Relaxed structures from a DFT study of the ligand transfer F* + Al(CH3)3 → CH3* + AlF(CH3)2, which hands CH3 to a top Zr atom (originally bonded to 6 F) on β-ZrF4(100)

They can include metastable forms and reference structures, such as a clean host or a free molecule. Learned potentials proposed many of the starting structures, and made any amorphous part.

A slab (AlC3F128H9Zr32), relaxed in r2SCAN+rVV10 with the first 54 atoms held:
173
Lattice="12.5928 0 0 3.1541 12.1914 0 0 0 30" pbc="T T F"
F 8.293 0.229 6.013
F 3.203 1.425 6
F 3.574 6.325 6.014
F 11.076 7.521 6
F 10.513 4.226 6.604
F 6.764 6.041 6.618
F 5.794 10.322 6.604
F 14.638 12.137 6.617
F 1.495 4.386 6.896
F 9.369 10.482 6.896
F 5.878 0.895 7.079
F 13.751 6.991 7.079
F 4.005 3.724 7.285
F 11.879 9.819 7.285
Zr 4.113 1.719 7.613
Zr 2.83 5.574 7.57
Zr 11.987 7.815 7.613
Zr 10.704 11.67 7.57
F 10.845 2.102 8.087
F 6.126 8.197 8.088
F 8.74 5.354 8.188
F 4.021 11.45 8.188
F 11.486 5.972 8.32
F 6.767 12.068 8.32
F 4.787 5.819 8.4
F 12.66 11.915 8.4
Zr 11.532 0.152 8.48
Zr 10.416 4.125 8.471
Zr 6.812 6.248 8.48
Zr 5.697 10.221 8.471
F 7.436 0.999 9.049
F 2.662 2.151 9
F 2.717 7.094 9.049
F 10.536 8.247 9.001
F 0.376 1.393 9.327
F 5.309 2.244 9.284
F 8.855 3.015 9.265
F 12.305 3.808 9.312
F 6.688 4.335 9.289
F 8.249 7.488 9.327
F 13.182 8.34 9.285
F 4.135 9.111 9.265
F 7.586 9.904 9.312
F 14.561 10.431 9.289
F 2.225 4.56 9.396
F 10.1 10.656 9.396
F 10.72 0.757 10.428
Zr 7.088 2.545 10.386
Zr 1.327 2.974 10.4
F 10.132 5.055 10.414
F 6.001 6.853 10.428
Zr 2.369 8.641 10.386
Zr 9.201 9.069 10.4
F 5.413 11.15 10.414
F 6.206 0.948 11.434
F 14.085 7.052 11.45
F 9.715 7.288 11.447
F 1.828 1.189 11.452
F 8.64 1.648 11.488
F 3.082 3.328 11.514
F 8.027 4.059 11.457
F 13.384 4.642 11.54
F 3.92 7.738 11.483
F 10.958 9.448 11.496
F 13.48 9.581 11.525
F 3.305 10.15 11.468
F 8.675 10.744 11.543
F 12.281 2.459 11.563
F 5.623 3.466 11.569
F 7.573 8.551 11.567
Zr 9.381 5.392 12.336
Zr 4.665 11.485 12.347
F 12.214 0.096 12.379
Zr 10.613 1.468 12.37
F 10.29 3.491 12.384
F 7.493 6.195 12.367
Zr 5.885 7.558 12.366
F 5.578 9.578 12.362
F 5.085 5.68 12.737
F 12.961 11.789 12.742
F 11.384 5.677 12.781
F 6.668 11.775 12.791
F 2.685 5.162 13.124
F 4.598 1.785 13.156
Zr 4.295 3.818 13.189
Zr 13.395 5.977 13.164
F 12.483 7.883 13.151
Zr 12.186 9.915 13.159
F 10.566 11.28 13.16
Zr 8.687 12.092 13.156
F 6.902 1.298 13.933
F 1.506 0.663 13.981
F 9.302 1.807 13.973
F 8.609 4.349 14.016
F 9.382 6.756 13.964
F 2.178 7.325 13.981
F 4.569 7.877 13.964
F 10.546 8.937 14.029
F 14.132 9.732 13.984
F 8.363 10.144 14.02
F 3.954 10.419 14.024
F 11.812 1.869 14.088
F 2.703 2.837 14.136
F 6.207 3.678 14.091
F 13.115 4.032 14.057
F 7.09 7.965 14.078
F 4.88 0.18 15.119
Zr 7.822 2.74 15.114
F 4.16 4.677 15.114
F 12.713 6.273 15.097
Zr 8.872 8.424 15.107
Zr 3.073 8.823 15.105
F 12.09 10.676 15.097
Zr 0.97 2.288 15.181
F 8.211 0.956 16.148
F 9.578 3.215 16.11
F 4.939 9.164 16.1
F 6.063 2.224 16.189
F 8.088 6.801 16.232
F 3.48 7.065 16.227
F 10.47 7.577 16.23
F 13.892 8.31 16.169
F 9.767 10.04 16.22
F 0.206 0.698 16.29
F 2.638 1.396 16.285
F 1.889 3.859 16.319
F 7.458 9.162 16.433
F 15.256 10.36 16.359
F 12.152 3.064 16.482
F 7.36 4.25 16.544
Zr 3.336 5.148 17.05
Zr 12.358 7.218 17.048
Zr 11.272 11.245 17.046
Zr 4.541 1.135 17.058
F 11.439 5.361 17.153
F 5.394 5.77 17.228
F 13.245 11.891 17.169
F 4.143 3.225 17.323
F 11.956 9.293 17.34
F 6.946 11.396 17.325
F 14.076 6.061 17.421
F 6.275 0.023 17.461
Zr 5.962 9.586 17.829
F 4.563 11.095 17.763
Zr 7.317 5.782 17.902
Zr 10.674 3.521 17.955
Zr 15.187 11.797 17.987
F 9.219 5.22 18.235
F 11.439 1.556 18.398
F 7.011 7.759 18.459
F 9.081 2.678 18.612
F 4.537 8.597 18.622
F 4.292 1.19 18.929
F 3.458 5.203 18.922
F 12.161 7.219 18.914
F 14.403 10.317 18.885
F 11.339 11.286 18.924
F 11.569 4.032 19.536
F 6.806 5.098 19.574
H 1.506 0.376 19.661
F 6.304 10.374 19.722
C 3.773 12.045 20.022
H 3.763 10.953 20.057
H 0.097 0.334 20.845
Al 5.483 11.118 21.211
H 3.438 1.253 21.354
H 4.265 8.876 21.511
C 3.467 0.322 21.921
H 7.665 12.187 21.937
C 4.764 9.593 22.169
H 5.554 9.049 22.697
H 4.034 9.895 22.926
H 3.19 0.552 22.954

A slab (AlC3F128H9Zr32), relaxed in r2SCAN+rVV10 with the first 54 atoms held:
173
Lattice="12.5928 0 0 3.1541 12.1914 0 0 0 30" pbc="T T F"
F 8.293 0.229 6.013
F 3.203 1.425 6
F 3.574 6.325 6.014
F 11.076 7.521 6
F 10.513 4.226 6.604
F 6.764 6.041 6.618
F 5.794 10.322 6.604
F 14.638 12.137 6.617
F 1.495 4.386 6.896
F 9.369 10.482 6.896
F 5.878 0.895 7.079
F 13.751 6.991 7.079
F 4.005 3.724 7.285
F 11.879 9.819 7.285
Zr 4.113 1.719 7.613
Zr 2.83 5.574 7.57
Zr 11.987 7.815 7.613
Zr 10.704 11.67 7.57
F 10.845 2.102 8.087
F 6.126 8.197 8.088
F 8.74 5.354 8.188
F 4.021 11.45 8.188
F 11.486 5.972 8.32
F 6.767 12.068 8.32
F 4.787 5.819 8.4
F 12.66 11.915 8.4
Zr 11.532 0.152 8.48
Zr 10.416 4.125 8.471
Zr 6.812 6.248 8.48
Zr 5.697 10.221 8.471
F 7.436 0.999 9.049
F 2.662 2.151 9
F 2.717 7.094 9.049
F 10.536 8.247 9.001
F 0.376 1.393 9.327
F 5.309 2.244 9.284
F 8.855 3.015 9.265
F 12.305 3.808 9.312
F 6.688 4.335 9.289
F 8.249 7.488 9.327
F 13.182 8.34 9.285
F 4.135 9.111 9.265
F 7.586 9.904 9.312
F 14.561 10.431 9.289
F 2.225 4.56 9.396
F 10.1 10.656 9.396
F 10.72 0.757 10.428
Zr 7.088 2.545 10.386
Zr 1.327 2.974 10.4
F 10.132 5.055 10.414
F 6.001 6.853 10.428
Zr 2.369 8.641 10.386
Zr 9.201 9.069 10.4
F 5.413 11.15 10.414
F 6.206 0.948 11.434
F 14.085 7.052 11.449
F 9.714 7.288 11.447
F 1.828 1.189 11.451
F 8.64 1.648 11.489
F 3.083 3.328 11.513
F 8.027 4.059 11.457
F 13.384 4.642 11.54
F 3.92 7.738 11.483
F 10.958 9.448 11.497
F 13.48 9.581 11.525
F 3.305 10.15 11.469
F 8.675 10.744 11.543
F 12.281 2.46 11.563
F 5.624 3.466 11.569
F 7.573 8.552 11.567
Zr 9.381 5.392 12.337
Zr 4.665 11.485 12.348
F 12.214 0.096 12.379
Zr 10.613 1.468 12.371
F 10.29 3.491 12.384
F 7.493 6.195 12.367
Zr 5.885 7.558 12.366
F 5.578 9.578 12.363
F 5.085 5.681 12.738
F 12.96 11.789 12.742
F 11.384 5.677 12.781
F 6.668 11.775 12.79
F 2.685 5.161 13.123
F 4.599 1.785 13.156
Zr 4.296 3.818 13.189
Zr 13.395 5.977 13.164
F 12.484 7.883 13.151
Zr 12.186 9.915 13.16
F 10.566 11.28 13.16
Zr 8.687 12.092 13.156
F 6.903 1.297 13.933
F 1.507 0.663 13.98
F 9.303 1.806 13.973
F 8.608 4.349 14.016
F 9.382 6.756 13.963
F 2.179 7.324 13.981
F 4.569 7.877 13.964
F 10.548 8.936 14.031
F 14.133 9.732 13.985
F 8.364 10.143 14.021
F 3.955 10.42 14.026
F 11.812 1.869 14.087
F 2.703 2.837 14.135
F 6.206 3.678 14.092
F 13.115 4.033 14.056
F 7.089 7.964 14.078
F 4.881 0.18 15.117
Zr 7.822 2.739 15.115
F 4.16 4.677 15.114
F 12.714 6.272 15.096
Zr 8.872 8.423 15.107
Zr 3.073 8.823 15.106
F 12.091 10.677 15.097
Zr 0.97 2.288 15.18
F 8.213 0.955 16.149
F 9.578 3.216 16.11
F 4.939 9.163 16.101
F 6.064 2.223 16.189
F 8.088 6.799 16.232
F 3.481 7.065 16.228
F 10.469 7.577 16.231
F 13.893 8.31 16.169
F 9.768 10.039 16.221
F 0.206 0.699 16.288
F 2.638 1.396 16.285
F 1.889 3.859 16.317
F 7.458 9.161 16.432
F 15.255 10.36 16.36
F 12.153 3.065 16.481
F 7.36 4.248 16.545
Zr 12.358 7.218 17.048
Zr 11.272 11.245 17.047
Zr 4.541 1.135 17.058
Zr 3.336 5.148 17.05
F 11.439 5.361 17.151
F 5.394 5.767 17.229
F 13.245 11.891 17.173
F 4.143 3.224 17.324
F 11.957 9.293 17.341
F 6.947 11.395 17.323
F 14.076 6.06 17.421
F 6.275 0.023 17.461
Zr 5.963 9.587 17.83
F 4.564 11.096 17.76
Zr 7.316 5.781 17.903
Zr 10.675 3.521 17.955
Zr 15.189 11.798 17.988
F 9.219 5.217 18.235
F 11.442 1.557 18.399
F 7.009 7.759 18.458
F 9.084 2.676 18.613
F 4.537 8.6 18.624
F 4.289 1.188 18.929
F 3.458 5.202 18.922
F 12.161 7.217 18.914
F 14.407 10.32 18.89
F 11.337 11.284 18.926
F 11.57 4.035 19.536
F 6.807 5.1 19.577
H 1.511 0.381 19.653
F 6.308 10.377 19.721
C 3.781 12.051 20.019
H 3.772 10.958 20.057
H 0.106 0.342 20.842
Al 5.494 11.133 21.209
H 3.407 1.287 21.366
H 4.247 8.909 21.54
H 4.533 0.039 21.863
C 3.482 0.341 21.905
C 4.782 9.614 22.183
H 5.58 9.053 22.679
H 3.249 0.538 22.955
H 4.086 9.926 22.967

A slab (AlC3F128H9Zr32), relaxed in r2SCAN+rVV10 with the first 54 atoms held:
173
Lattice="12.5928 0 0 3.1541 12.1914 0 0 0 30" pbc="T T F"
F 8.293 0.229 6.013
F 3.203 1.425 6
F 3.574 6.325 6.014
F 11.076 7.521 6
F 10.513 4.226 6.604
F 6.764 6.041 6.618
F 5.794 10.322 6.604
F 14.638 12.137 6.617
F 1.495 4.386 6.896
F 9.369 10.482 6.896
F 5.878 0.895 7.079
F 13.751 6.991 7.079
F 4.005 3.724 7.285
F 11.879 9.819 7.285
Zr 4.113 1.719 7.613
Zr 2.83 5.574 7.57
Zr 11.987 7.815 7.613
Zr 10.704 11.67 7.57
F 10.845 2.102 8.087
F 6.126 8.197 8.088
F 8.74 5.354 8.188
F 4.021 11.45 8.188
F 11.486 5.972 8.32
F 6.767 12.068 8.32
F 4.787 5.819 8.4
F 12.66 11.915 8.4
Zr 11.532 0.152 8.48
Zr 10.416 4.125 8.471
Zr 6.812 6.248 8.48
Zr 5.697 10.221 8.471
F 7.436 0.999 9.049
F 2.662 2.151 9
F 2.717 7.094 9.049
F 10.536 8.247 9.001
F 0.376 1.393 9.327
F 5.309 2.244 9.284
F 8.855 3.015 9.265
F 12.305 3.808 9.312
F 6.688 4.335 9.289
F 8.249 7.488 9.327
F 13.182 8.34 9.285
F 4.135 9.111 9.265
F 7.586 9.904 9.312
F 14.561 10.431 9.289
F 2.225 4.56 9.396
F 10.1 10.656 9.396
F 10.72 0.757 10.428
Zr 7.088 2.545 10.386
Zr 1.327 2.974 10.4
F 10.132 5.055 10.414
F 6.001 6.853 10.428
Zr 2.369 8.641 10.386
Zr 9.201 9.069 10.4
F 5.413 11.15 10.414
F 6.21 0.954 11.443
F 1.833 1.184 11.446
F 14.069 7.057 11.442
F 8.641 1.643 11.481
F 3.088 3.333 11.489
F 5.622 3.486 11.549
F 8.031 4.056 11.456
F 13.377 4.647 11.529
F 9.708 7.296 11.453
F 3.919 7.739 11.504
F 10.976 9.445 11.483
F 3.309 10.145 11.477
F 12.29 2.452 11.565
F 7.559 8.557 11.564
F 13.494 9.566 11.551
F 8.684 10.733 11.553
Zr 9.382 5.392 12.341
Zr 4.666 11.487 12.347
F 12.215 0.09 12.378
Zr 10.609 1.466 12.366
F 10.302 3.49 12.371
F 7.492 6.194 12.356
Zr 5.891 7.56 12.37
F 5.57 9.581 12.389
F 12.969 11.776 12.745
F 5.086 5.698 12.762
F 11.386 5.694 12.78
F 6.671 11.774 12.776
F 4.596 1.786 13.134
F 2.683 5.17 13.099
F 10.572 11.293 13.141
Zr 4.301 3.816 13.165
Zr 13.399 5.979 13.154
F 12.487 7.889 13.2
Zr 12.168 9.914 13.163
Zr 8.682 12.092 13.168
F 2.212 7.351 13.943
F 1.518 0.657 13.96
F 6.883 1.28 13.973
F 9.291 1.786 13.952
F 13.091 4.028 14.015
F 8.627 4.327 13.993
F 9.365 6.741 13.977
F 4.605 7.908 14.021
F 10.498 8.953 13.995
F 14.125 9.757 14.038
F 11.807 1.87 14.075
F 2.674 2.831 14.054
F 6.206 3.658 14.068
F 7.099 7.949 14.085
F 8.355 10.175 14.058
F 3.946 10.425 14.072
F 4.854 0.227 15.121
Zr 0.984 2.31 15.133
Zr 7.831 2.742 15.122
F 4.12 4.616 15.079
F 12.792 6.241 15.104
Zr 8.854 8.414 15.14
Zr 3.073 8.812 15.1
F 12.056 10.666 15.107
F 9.623 3.132 16.086
F 0.203 0.659 16.173
F 8.214 0.927 16.15
F 3.485 7.058 16.225
F 10.561 7.601 16.155
F 13.897 8.298 16.163
F 2.617 1.444 16.256
F 6.083 2.262 16.253
F 1.875 3.897 16.254
F 4.808 9.232 16.289
F 9.769 9.989 16.271
F 7.456 4.303 16.412
F 8.205 6.832 16.354
F 7.436 9.199 16.415
F 12.176 3.039 16.476
F 15.22 10.305 16.504
Zr 3.352 5.138 17.04
Zr 11.234 11.241 17.042
Zr 4.531 1.167 17.065
F 11.431 5.366 17.128
F 5.39 5.55 17.059
Zr 12.369 7.2 17.054
F 13.29 11.852 17.129
F 6.825 11.467 17.261
F 4.066 3.2 17.374
F 11.997 9.319 17.391
F 9.389 12.171 17.427
F 14.081 6.064 17.456
Zr 10.702 3.49 17.935
Zr 7.269 5.734 17.946
Zr 5.979 9.689 17.92
Zr 15.172 11.852 17.87
F 6.302 7.615 17.997
F 4.538 11.342 18.084
F 9.18 4.94 18.177
F 11.775 1.554 18.466
F 9.308 2.342 18.564
F 4.356 1.143 18.938
F 3.521 5.314 18.903
F 12.108 7.215 18.915
H 8.568 7.501 18.908
F 11.427 11.437 18.893
F 6.592 4.5 19.197
F 4.768 9.161 19.28
F 7.505 9.77 19.27
F 11.563 4.048 19.519
F 14.725 10.945 19.45
C 8.2 7.071 19.843
H 7.129 6.957 20.006
H 10.759 9.266 20.198
H 8.841 6.327 20.299
Al 8.264 8.907 20.803
C 10.079 9.563 21.001
H 10.138 10.65 21.087
H 5.874 8.81 21.771
H 10.503 9.152 21.924
C 6.861 9.102 22.138
H 6.78 10.134 22.493
H 7.066 8.488 23.021

A slab (CF127H3Zr32), relaxed in r2SCAN+rVV10 with the first 54 atoms held:
163
Lattice="12.5928 0 0 3.1541 12.1914 0 0 0 30" pbc="T T F"
F 8.293 0.229 6.014
F 3.203 1.425 6
F 3.574 6.325 6.014
F 11.076 7.521 6
F 10.513 4.226 6.604
F 6.764 6.041 6.618
F 5.794 10.322 6.604
F 14.638 12.137 6.618
F 1.495 4.386 6.896
F 9.369 10.482 6.896
F 5.878 0.895 7.079
F 13.751 6.991 7.079
F 4.005 3.724 7.285
F 11.879 9.819 7.285
Zr 4.113 1.719 7.613
Zr 2.83 5.574 7.57
Zr 11.987 7.815 7.613
Zr 10.704 11.67 7.57
F 10.845 2.102 8.087
F 6.126 8.197 8.088
F 8.74 5.354 8.188
F 4.021 11.45 8.188
F 11.486 5.972 8.32
F 6.767 12.068 8.32
F 4.787 5.819 8.4
F 12.66 11.915 8.4
Zr 11.532 0.152 8.48
Zr 10.416 4.125 8.471
Zr 6.812 6.248 8.48
Zr 5.697 10.221 8.471
F 7.436 0.999 9.049
F 2.662 2.151 9
F 2.717 7.094 9.049
F 10.536 8.247 9.001
F 0.376 1.393 9.327
F 5.309 2.244 9.284
F 8.855 3.015 9.265
F 12.305 3.808 9.312
F 6.688 4.335 9.289
F 8.249 7.488 9.327
F 13.182 8.34 9.285
F 4.135 9.111 9.265
F 7.586 9.904 9.312
F 14.561 10.431 9.289
F 2.225 4.56 9.396
F 10.1 10.656 9.396
F 10.72 0.757 10.428
Zr 7.088 2.545 10.386
Zr 1.327 2.974 10.4
F 10.132 5.055 10.414
F 6.001 6.853 10.428
Zr 2.369 8.641 10.386
Zr 9.201 9.069 10.4
F 5.413 11.15 10.414
F 6.184 0.964 11.445
F 14.087 7.044 11.428
F 9.706 7.29 11.444
F 1.836 1.195 11.455
F 8.636 1.639 11.493
F 3.116 3.347 11.46
F 8.03 4.053 11.459
F 13.395 4.632 11.549
F 3.923 7.739 11.49
F 10.954 9.442 11.512
F 3.315 10.148 11.458
F 8.67 10.747 11.531
F 12.283 2.457 11.571
F 5.628 3.465 11.568
F 7.56 8.559 11.563
F 13.501 9.579 11.559
Zr 9.381 5.391 12.34
Zr 4.662 11.484 12.347
F 12.209 0.091 12.356
Zr 10.608 1.462 12.368
F 10.291 3.484 12.388
F 7.497 6.196 12.355
Zr 5.887 7.561 12.366
F 5.576 9.586 12.395
F 5.099 5.684 12.758
F 11.385 5.685 12.756
F 6.67 11.784 12.796
F 12.96 11.782 12.753
F 2.698 5.207 13.106
Zr 13.396 5.996 13.149
F 12.471 7.885 13.105
F 10.559 11.264 13.147
F 4.596 1.79 13.237
Zr 4.291 3.818 13.164
Zr 12.176 9.913 13.185
Zr 8.687 12.08 13.158
F 6.932 1.285 13.919
F 2.568 2.879 13.914
F 1.484 0.633 13.975
F 9.319 1.79 13.99
F 8.617 4.341 14.017
F 9.387 6.764 13.958
F 2.171 7.364 13.969
F 4.571 7.882 13.976
F 8.374 10.092 13.991
F 3.883 10.416 14.014
F 11.822 1.837 14.095
F 6.219 3.673 14.076
F 13.052 4.101 14.073
F 7.073 7.94 14.082
F 10.582 8.929 14.114
F 14.074 9.737 14.088
F 4.995 0.105 15.121
Zr 0.991 2.327 15.121
Zr 7.812 2.725 15.109
F 4.124 4.561 15.108
F 12.703 6.348 15.078
Zr 8.84 8.401 15.135
Zr 3.097 8.81 15.127
F 12.041 10.748 15.12
F 2.801 1.53 16.01
F 9.568 3.194 16.113
F 4.846 9.261 16.135
F 8.22 0.941 16.215
F 6.054 2.194 16.181
F 8.069 6.752 16.205
F 3.504 7.012 16.188
F 13.955 8.303 16.25
F 1.884 3.848 16.29
F 10.435 7.568 16.283
F 9.718 10.017 16.254
F 0.492 0.773 16.404
F 12.123 3.055 16.42
F 7.356 4.216 16.522
F 7.424 9.136 16.46
F 15.227 10.371 16.465
Zr 4.507 1.111 17.044
Zr 12.357 7.219 17.036
Zr 3.34 5.12 17.065
F 11.445 5.37 17.115
Zr 11.185 11.226 17.054
F 6.7 11.467 17.094
F 5.386 5.703 17.198
F 11.96 9.293 17.31
F 13.236 11.744 17.292
F 4.134 3.212 17.389
F 14.069 6.031 17.394
F 9.364 12.17 17.494
Zr 10.698 3.542 17.927
Zr 7.302 5.735 17.902
Zr 5.99 9.624 17.948
Zr 15.167 11.846 17.895
F 9.226 5.178 18.216
F 4.487 11.151 18.21
F 11.56 1.572 18.373
F 6.973 7.65 18.438
F 9.177 2.614 18.628
F 4.54 8.582 18.644
F 4.188 1.107 18.895
F 3.44 5.235 18.932
F 12.211 7.228 18.907
F 11.292 11.227 18.932
F 11.637 4.054 19.479
F 6.794 4.924 19.517
F 6.924 10.164 19.492
H 14.858 10.029 19.854
C 14.826 11.127 19.913
H 13.827 11.428 20.249
H 2.97 11.434 20.659
